Relaxed crystal structures

SnO2 (Pa-3), relaxed in r2SCAN+rVV10:
{"group": "Pa-3", "cell": {"a": 5.089}, "sites": [["Sn", "4a", 0, 0, 0], ["O", "8c", 0.3399, 0.3399, 0.3399]]}

GeO2 (Pa-3), relaxed in r2SCAN+rVV10:
{"group": "Pa-3", "cell": {"a": 4.684}, "sites": [["Ge", "4a", 0, 0, 0], ["O", "8c", 0.3439, 0.3439, 0.3439]]}

SnS2 (Pa-3), relaxed in r2SCAN+rVV10:
{"group": "Pa-3", "cell": {"a": 6.304}, "sites": [["Sn", "4a", 0, 0, 0], ["S", "8c", 0.348, 0.348, 0.348]]}

SnS2 (Fdd2), relaxed in r2SCAN+rVV10:
{"group": "Fdd2", "cell": {"a": 12.717, "b": 24.056, "c": 7.156}, "sites": [["Sn", "8a", 0, 0, 0], ["Sn", "16b", 0.1321, 0.1097, 0.275], ["S", "16b", 0.0421, 0.4227, 0.2984], ["S", "16b", 0.0505, 0.3721, 0.835], ["S", "16b", 0.0889, 0.2663, 0.4204]]}

GeO2 (Fdd2), relaxed in r2SCAN+rVV10:
{"group": "Fdd2", "cell": {"a": 10.298, "b": 19.187, "c": 5.567}, "sites": [["Ge", "8a", 0, 0, 0], ["Ge", "16b", 0.1152, 0.1143, 0.2971], ["O", "16b", 0.064, 0.4273, 0.3513], ["O", "16b", 0.052, 0.3676, 0.8215], ["O", "16b", 0.12, 0.2807, 0.4268]]}

GeS2 (Pa-3), relaxed in r2SCAN+rVV10:
{"group": "Pa-3", "cell": {"a": 5.964}, "sites": [["Ge", "4a", 0, 0, 0], ["S", "8c", 0.3484, 0.3484, 0.3484]]}

SnO2 (Fdd2), relaxed in r2SCAN+rVV10:
{"group": "Fdd2", "cell": {"a": 11.853, "b": 21.359, "c": 5.625}, "sites": [["Sn", "8a", 0, 0, 0], ["Sn", "16b", 0.1249, 0.1118, 0.3189], ["O", "16b", 0.0528, 0.423, 0.3516], ["O", "16b", 0.0339, 0.3653, 0.8558], ["O", "16b", 0.1226, 0.2766, 0.4483]]}
